Relaxed structures: SrSnO3/Sr0.5Ca0.5ZrO3 on Sr0.5Ca0.5ZrO3(001)

Each layer is strained to the substrate's lattice, and an alloy is one ordered cell. In a superlattice, the layers' middles were held while the interfaces relaxed.

Bulk SrSnO3, strained in its (001) plane, started from a⁻a⁻c⁻ tilts (SrSnO3), relaxed in r2SCAN:
{"group": "C2/c", "cell": {"a": 9.887, "b": 5.742, "c": 5.742, "beta": 125.48}, "sites": [["O", "4e", 0, 0.1771, 0.25], ["O", "8f", 0.2099, 0.4995, 0.2094], ["Sn", "4d", 0.25, 0.25, 0.5], ["Sr", "4e", 0, 0.2578, 0.75]]}
